Relaxed surfaces of Pt2CuB (Immm)

Miller indices refer to the conventional cell with roughly a = 3.3 Å, b = 10.8 Å, c = 5.5 Å. A slab's termination, or an adsorbate's site, needn't be the most stable one. Unless it was free, the lattice is the bulk crystal's, which may come from another functional.

A (130) slab (10 B, 10 Cu and 20 Pt atoms), relaxed in r2SCAN:
40
Lattice="5.4979 0 0 -2.7489 7.3796 0 0 0 25.9447" pbc="T T F"
B 2.749 4.84 7.591
Cu 2.749 0.996 7.924
Pt 1.375 3.297 7.893
Pt 4.123 3.297 7.893
Cu 0 1.02 7.971
Pt -1.368 6.145 8.388
Pt 1.368 6.145 8.388
B 0 4.526 8.999
B 2.749 2.619 9.45
Pt 1.381 0.998 10.254
Pt 4.117 0.998 10.254
Cu 2.749 6.114 10.649
Pt -1.383 3.828 10.737
Pt 1.383 3.828 10.737
Cu 0 6.079 10.653
B 0 2.261 11.384
B 2.749 0.409 11.956
Pt -1.377 6.252 12.919
Pt 1.377 6.252 12.919
Pt 1.377 1.704 13.026
Pt 4.121 1.704 13.026
Cu 0 3.978 12.972
Cu 2.749 3.978 12.972
B 0 0.168 13.988
B 0 5.695 14.561
Pt -1.383 4.128 15.208
Pt 1.383 4.128 15.208
Cu 2.749 1.842 15.295
Cu 0 1.877 15.291
Pt -1.381 6.959 15.691
Pt 1.381 6.959 15.691
B 2.749 5.337 16.495
B 0 3.43 16.946
Pt 1.368 1.811 17.557
Pt 4.13 1.811 17.557
Cu 0 6.936 17.973
Cu 2.749 6.96 18.02
Pt -1.375 4.659 18.052
Pt 1.375 4.659 18.052
B 2.749 3.116 18.354

A (110) slab (16 B, 16 Cu and 32 Pt atoms), relaxed in r2SCAN:
64
Lattice="5.4979 0 0 0 11.3395 0 0 0 26.9877" pbc="T T F"
Cu 0 5.978 7.356
Cu 2.749 5.968 7.384
B 2.749 2.559 8.128
B 0 8.583 8.2
Pt 1.369 4.05 8.324
Pt 4.129 4.05 8.324
Pt 1.395 10.034 8.376
Pt 4.102 10.034 8.376
Pt 1.369 1.346 9.086
Pt 4.128 1.346 9.086
Pt 1.382 7.268 9.106
Pt 4.116 7.268 9.106
B 0 2.955 9.596
B 2.749 8.871 9.604
Cu 0 5.253 10.244
Cu 2.749 5.231 10.26
Cu 0 10.838 10.411
Cu 2.749 10.859 10.426
B 2.749 1.609 10.912
B 0 7.296 10.969
Pt 1.375 3.209 11.37
Pt 4.123 3.209 11.37
Pt 1.376 8.856 11.503
Pt 4.122 8.856 11.503
Pt 1.377 6.15 12.346
Pt 4.121 6.15 12.346
Pt 1.373 0.512 12.385
Pt 4.125 0.512 12.385
B 0 2.115 12.805
B 2.749 7.757 12.868
Cu 0 4.172 13.449
Cu 2.749 4.166 13.456
Cu 0 9.892 13.531
Cu 2.749 9.886 13.539
B 0 6.301 14.12
B 2.749 0.603 14.182
Pt 1.376 2.206 14.603
Pt 4.121 2.206 14.603
Pt 1.372 7.908 14.642
Pt 4.126 7.908 14.642
Pt 1.373 5.202 15.485
Pt 4.125 5.202 15.485
Pt 1.374 10.848 15.618
Pt 4.124 10.848 15.618
B 2.749 6.761 16.019
B 0 1.109 16.076
Cu 0 3.198 16.561
Cu 2.749 3.22 16.576
Cu 0 8.826 16.728
Cu 2.749 8.805 16.744
B 0 5.187 17.384
B 2.749 11.103 17.392
Pt 1.38 1.372 17.902
Pt 4.118 1.372 17.902
Pt 1.367 6.79 17.882
Pt 4.131 6.79 17.882
Pt 1.353 4.024 18.612
Pt 4.144 4.024 18.612
Pt 1.38 10.007 18.664
Pt 4.118 10.007 18.664
B 2.749 5.474 18.788
B 0 0.159 18.86
Cu 0 8.09 19.603
Cu 2.749 8.08 19.632

A (010) slab (6 B, 6 Cu and 12 Pt atoms), relaxed in r2SCAN:
24
Lattice="3.3401 0 0 0 5.4979 0 0 0 29.4595" pbc="T T F"
B 0 0 7.295
Pt 1.67 1.351 7.635
Pt 1.67 4.147 7.635
Cu 0 2.749 9.182
Cu 0 0 9.331
Pt 1.67 1.381 10.87
Pt 1.67 4.117 10.87
B 0 0 11.515
B 1.67 2.749 12.529
Pt 0 1.372 13.196
Pt 0 4.125 13.196
Cu 1.67 0 14.73
Cu 1.67 2.749 14.73
Pt 0 1.372 16.264
Pt 0 4.125 16.264
B 1.67 2.749 16.931
B 0 0 17.944
Pt 1.67 1.381 18.589
Pt 1.67 4.117 18.589
Cu 0 0 20.128
Cu 0 2.749 20.278
Pt 1.67 1.351 21.824
Pt 1.67 4.147 21.824
B 0 0 22.165

A (100) slab (14 B, 14 Cu and 28 Pt atoms), relaxed in r2SCAN:
56
Lattice="5.4979 0 0 0 10.8364 0 0 0 24.2403" pbc="T T F"
Cu 0 5.418 7.148
Cu 2.749 5.418 7.197
Pt 1.393 1.347 7.253
Pt 4.105 1.347 7.253
Pt 1.393 9.49 7.253
Pt 4.105 9.49 7.253
B 0 2.82 7.386
B 0 8.016 7.386
Pt 1.385 3.818 8.633
Pt 4.113 3.818 8.633
Pt 1.385 7.019 8.633
Pt 4.113 7.019 8.633
B 2.749 2.134 8.727
B 2.749 8.702 8.727
Cu 0 0 9.027
Cu 2.749 0 9.079
Cu 0 5.418 10.238
Cu 2.749 5.418 10.302
B 0 3.305 10.445
B 0 7.532 10.445
Pt 1.372 1.675 10.556
Pt 4.126 1.675 10.556
Pt 1.372 9.162 10.556
Pt 4.126 9.162 10.556
Cu 0 0 12.12
Cu 2.749 0 12.12
B 2.749 2.351 12.12
Pt 1.369 4.033 12.12
Pt 4.129 4.033 12.12
Pt 1.369 6.803 12.12
Pt 4.129 6.803 12.12
B 2.749 8.485 12.12
Pt 1.372 1.675 13.684
Pt 4.126 1.675 13.684
Pt 1.372 9.162 13.684
Pt 4.126 9.162 13.684
B 0 3.305 13.795
B 0 7.532 13.795
Cu 2.749 5.418 13.939
Cu 0 5.418 14.002
Cu 0 0 15.213
Cu 2.749 0 15.162
B 2.749 2.134 15.513
B 2.749 8.702 15.513
Pt 1.385 3.818 15.608
Pt 4.113 3.818 15.608
Pt 1.385 7.019 15.608
Pt 4.113 7.019 15.608
B 0 2.82 16.855
B 0 8.016 16.855
Pt 1.393 1.347 16.988
Pt 4.105 1.347 16.988
Cu 2.749 5.418 17.043
Pt 1.393 9.49 16.988
Pt 4.105 9.49 16.988
Cu 0 5.418 17.093

A (130) slab (8 B, 8 Cu and 16 Pt atoms), relaxed in r2SCAN:
32
Lattice="5.4979 0 0 -2.7489 7.3796 0 0 0 23.4924" pbc="T T F"
B 2.749 4.425 7.474
Cu 0 0.662 8.143
Cu 2.749 0.683 8.097
Pt 1.364 2.985 8.095
Pt 4.134 2.985 8.095
Pt -1.365 5.818 8.062
Pt 1.365 5.818 8.062
B 0 4.417 9.023
B 2.749 2.728 9.714
Cu 2.749 6.239 10.286
Cu 0 6.253 10.282
Pt 1.366 1.168 10.375
Pt 4.132 1.168 10.375
Pt -1.377 3.992 10.887
Pt 1.377 3.992 10.887
B 0 2.406 11.549
B 2.749 0.438 11.943
Pt -1.377 6.231 12.606
Pt 1.377 6.231 12.606
Pt 1.383 1.677 13.117
Pt 4.115 1.677 13.117
Cu 0 3.971 13.21
Cu 2.749 3.985 13.206
B 0 0.117 13.779
B 0 5.807 14.469
Cu 2.749 2.182 15.349
Cu 0 2.162 15.395
Pt -1.365 4.406 15.43
Pt 1.365 4.406 15.43
Pt -1.364 7.239 15.398
Pt 1.364 7.239 15.398
B 2.749 5.799 16.018

A (130) slab with H2O added as an adsorbate (16 B, 16 Cu, 2 H, 1 O and 32 Pt atoms), relaxed in r2SCAN with the first 32 atoms held:
67
Lattice="2.7489 7.3796 0 -10.9958 0 0 0 0 23.4924" pbc="T T F"
B -8.247 4.425 6.224
B -2.749 4.425 6.224
Cu -8.247 0.683 6.847
Cu -2.749 0.683 6.847
Pt -9.631 2.985 6.845
Pt -6.862 2.985 6.845
Pt -4.134 2.985 6.845
Pt -1.364 2.985 6.845
Pt -6.863 5.818 6.812
Pt -4.133 5.818 6.812
Pt -1.365 5.818 6.812
Pt 1.365 5.818 6.812
Cu -5.498 0.662 6.893
Cu 0 0.662 6.893
B -5.498 4.417 7.773
B 0 4.417 7.773
B -8.247 2.728 8.464
B -2.749 2.728 8.464
Cu -8.247 6.239 9.036
Cu -2.749 6.239 9.036
Cu -5.498 6.253 9.032
Cu 0 6.253 9.032
Pt -9.63 1.168 9.125
Pt -6.864 1.168 9.125
Pt -4.132 1.168 9.125
Pt -1.366 1.168 9.125
Pt -6.875 3.992 9.637
Pt -4.121 3.992 9.637
Pt -1.377 3.992 9.637
Pt 1.377 3.992 9.637
B -5.498 2.406 10.299
B 0 2.406 10.299
B -8.246 0.442 10.696
B -2.754 0.438 10.696
Pt -6.869 6.237 11.349
Pt 1.383 6.239 11.348
Pt -4.117 6.234 11.355
Pt -1.375 6.229 11.362
Pt -9.62 1.68 11.874
Pt -6.886 1.685 11.869
Pt -4.123 1.685 11.863
Pt -1.389 1.684 11.868
Cu -8.246 3.99 11.949
Cu -2.758 3.985 11.938
Cu 0.016 3.975 11.945
Cu -5.505 3.979 11.952
B -5.506 0.118 12.531
B 0 0.118 12.522
B -5.479 5.802 13.23
B -0.01 5.796 13.223
Cu -8.234 2.161 14.105
Cu -2.765 2.162 14.112
Cu -0.018 2.161 14.146
Pt -1.387 4.398 14.149
Pt -6.858 7.232 14.143
Pt -1.366 7.218 14.137
Pt 1.362 7.228 14.144
Cu -5.476 2.156 14.15
Pt -6.855 4.391 14.172
Pt -4.116 4.409 14.173
Pt 1.363 4.389 14.173
Pt -4.117 7.22 14.153
B -8.244 5.785 14.742
B -2.749 5.789 15.025
O -2.629 5.825 16.638
H -2.14 6.646 16.835
H -2.052 5.073 16.869

A (130) slab with H2O added as an adsorbate (16 B, 16 Cu, 2 H, 1 O and 32 Pt atoms), relaxed in r2SCAN with the first 32 atoms held:
67
Lattice="2.7489 7.3796 0 -10.9958 0 0 0 0 23.4924" pbc="T T F"
B -8.247 4.425 6.224
B -2.749 4.425 6.224
Cu -8.247 0.683 6.847
Cu -2.749 0.683 6.847
Pt -9.631 2.985 6.845
Pt -6.862 2.985 6.845
Pt -4.134 2.985 6.845
Pt -1.364 2.985 6.845
Pt -6.863 5.818 6.812
Pt -4.133 5.818 6.812
Pt -1.365 5.818 6.812
Pt 1.365 5.818 6.812
Cu -5.498 0.662 6.893
Cu 0 0.662 6.893
B -5.498 4.417 7.773
B 0 4.417 7.773
B -8.247 2.728 8.464
B -2.749 2.728 8.464
Cu -8.247 6.239 9.036
Cu -2.749 6.239 9.036
Cu -5.498 6.253 9.032
Cu 0 6.253 9.032
Pt -9.63 1.168 9.125
Pt -6.864 1.168 9.125
Pt -4.132 1.168 9.125
Pt -1.366 1.168 9.125
Pt -6.875 3.992 9.637
Pt -4.121 3.992 9.637
Pt -1.377 3.992 9.637
Pt 1.377 3.992 9.637
B -5.498 2.406 10.299
B 0 2.406 10.299
B -8.254 0.447 10.697
B -2.745 0.449 10.696
Pt -6.867 6.231 11.345
Pt 1.387 6.235 11.332
Pt -4.114 6.233 11.351
Pt -1.367 6.233 11.351
Pt -9.629 1.678 11.892
Pt -6.885 1.675 11.865
Pt -4.123 1.674 11.868
Pt -1.381 1.681 11.891
Cu -8.24 3.981 11.938
Cu -2.757 3.984 11.946
Cu -0.001 3.969 11.948
Cu -5.495 3.97 11.958
B -5.501 0.114 12.523
B -0.007 0.108 12.515
B -5.495 5.79 13.21
B -0.022 5.796 13.198
Cu -5.499 2.146 14.148
Cu -8.229 2.165 14.09
Cu -2.774 2.168 14.1
Pt 1.375 4.387 14.145
Pt -6.864 7.209 14.128
Pt -4.143 7.228 14.144
Pt 1.341 7.202 14.124
Cu -0.036 2.135 14.249
Pt -6.861 4.382 14.176
Pt -4.137 4.391 14.183
Pt -1.377 4.403 14.153
Pt -1.379 7.234 14.152
B -8.25 5.778 14.749
B -2.757 5.789 14.764
O 0.097 2.156 16.4
H -10.315 1.404 16.58
H 0.623 2.947 16.584

A (130) slab with NH3 added as an adsorbate (16 B, 16 Cu, 3 H, 1 N and 32 Pt atoms), relaxed in r2SCAN with the first 32 atoms held:
68
Lattice="2.7489 7.3796 0 -10.9958 0 0 0 0 23.4924" pbc="T T F"
B -8.247 4.425 6.224
B -2.749 4.425 6.224
Cu -8.247 0.683 6.847
Cu -2.749 0.683 6.847
Pt -9.631 2.985 6.845
Pt -6.862 2.985 6.845
Pt -4.134 2.985 6.845
Pt -1.364 2.985 6.845
Pt -6.863 5.818 6.812
Pt -4.133 5.818 6.812
Pt -1.365 5.818 6.812
Pt 1.365 5.818 6.812
Cu -5.498 0.662 6.893
Cu 0 0.662 6.893
B -5.498 4.417 7.773
B 0 4.417 7.773
B -8.247 2.728 8.464
B -2.749 2.728 8.464
Cu -8.247 6.239 9.036
Cu -2.749 6.239 9.036
Cu -5.498 6.253 9.032
Cu 0 6.253 9.032
Pt -9.63 1.168 9.125
Pt -6.864 1.168 9.125
Pt -4.132 1.168 9.125
Pt -1.366 1.168 9.125
Pt -6.875 3.992 9.637
Pt -4.121 3.992 9.637
Pt -1.377 3.992 9.637
Pt 1.377 3.992 9.637
B -5.498 2.406 10.299
B 0 2.406 10.299
B -8.25 0.438 10.695
B -2.747 0.441 10.697
Pt -4.109 6.24 11.347
Pt -6.866 6.23 11.36
Pt -1.366 6.237 11.355
Pt 1.389 6.234 11.355
Pt -9.621 1.686 11.864
Pt -6.888 1.686 11.866
Pt -4.123 1.682 11.874
Pt -1.388 1.687 11.867
Cu -8.25 3.987 11.938
Cu -5.482 3.977 11.95
Cu -2.749 3.991 11.953
Cu -0.012 3.979 11.952
B -5.501 0.12 12.521
B -0.003 0.12 12.53
B -5.524 5.799 13.229
B 0.007 5.808 13.228
Cu -8.269 2.17 14.106
Cu -5.529 2.172 14.142
Cu -2.737 2.168 14.105
Cu 0.019 2.166 14.146
Pt -6.882 7.221 14.144
Pt -4.15 7.233 14.139
Pt -1.372 7.245 14.149
Pt 1.364 7.227 14.14
Pt -6.891 4.411 14.158
Pt -4.138 4.394 14.176
Pt -1.36 4.401 14.181
Pt 1.382 4.42 14.163
B -2.754 5.795 14.742
B -8.253 5.803 15.073
N -8.256 5.831 16.683
H -7.44 5.333 17.037
H 1.897 5.379 17.032
H -8.231 6.794 17.013

A (130) slab with NH3 added as an adsorbate (16 B, 16 Cu, 3 H, 1 N and 32 Pt atoms), relaxed in r2SCAN with the first 32 atoms held:
68
Lattice="2.7489 7.3796 0 -10.9958 0 0 0 0 23.4924" pbc="T T F"
B -8.247 4.425 6.224
B -2.749 4.425 6.224
Cu -8.247 0.683 6.847
Cu -2.749 0.683 6.847
Pt -9.631 2.985 6.845
Pt -6.862 2.985 6.845
Pt -4.134 2.985 6.845
Pt -1.364 2.985 6.845
Pt -6.863 5.818 6.812
Pt -4.133 5.818 6.812
Pt -1.365 5.818 6.812
Pt 1.365 5.818 6.812
Cu -5.498 0.662 6.893
Cu 0 0.662 6.893
B -5.498 4.417 7.773
B 0 4.417 7.773
B -8.247 2.728 8.464
B -2.749 2.728 8.464
Cu -8.247 6.239 9.036
Cu -2.749 6.239 9.036
Cu -5.498 6.253 9.032
Cu 0 6.253 9.032
Pt -9.63 1.168 9.125
Pt -6.864 1.168 9.125
Pt -4.132 1.168 9.125
Pt -1.366 1.168 9.125
Pt -6.875 3.992 9.637
Pt -4.121 3.992 9.637
Pt -1.377 3.992 9.637
Pt 1.377 3.992 9.637
B -5.498 2.406 10.299
B 0 2.406 10.299
B -8.255 0.45 10.698
B -2.743 0.45 10.696
Pt -6.868 6.235 11.338
Pt 1.388 6.239 11.329
Pt -4.115 6.233 11.352
Pt -1.367 6.232 11.353
Pt -9.634 1.682 11.902
Pt -6.887 1.676 11.864
Pt -4.125 1.671 11.863
Pt -1.377 1.682 11.899
Cu -8.239 3.984 11.937
Cu -2.759 3.982 11.944
Cu -0.002 3.97 11.948
Cu -5.493 3.971 11.96
B -5.501 0.114 12.521
B -0.003 0.108 12.514
B -5.493 5.79 13.208
B -0.018 5.795 13.197
Cu -5.496 2.146 14.147
Cu -8.221 2.165 14.091
Cu -2.785 2.172 14.088
Pt -1.385 4.404 14.15
Pt 1.377 4.388 14.14
Pt -6.857 7.2 14.124
Pt -4.138 7.231 14.144
Pt 1.339 7.199 14.123
Pt -6.86 4.379 14.179
Pt -4.139 4.394 14.19
Pt -1.375 7.235 14.154
Cu -0.013 2.131 14.302
B -8.25 5.775 14.745
B -2.755 5.791 14.766
N -0.013 2.169 16.354
H -10.29 1.545 16.706
H -0.909 1.857 16.714
H 0.168 3.106 16.7
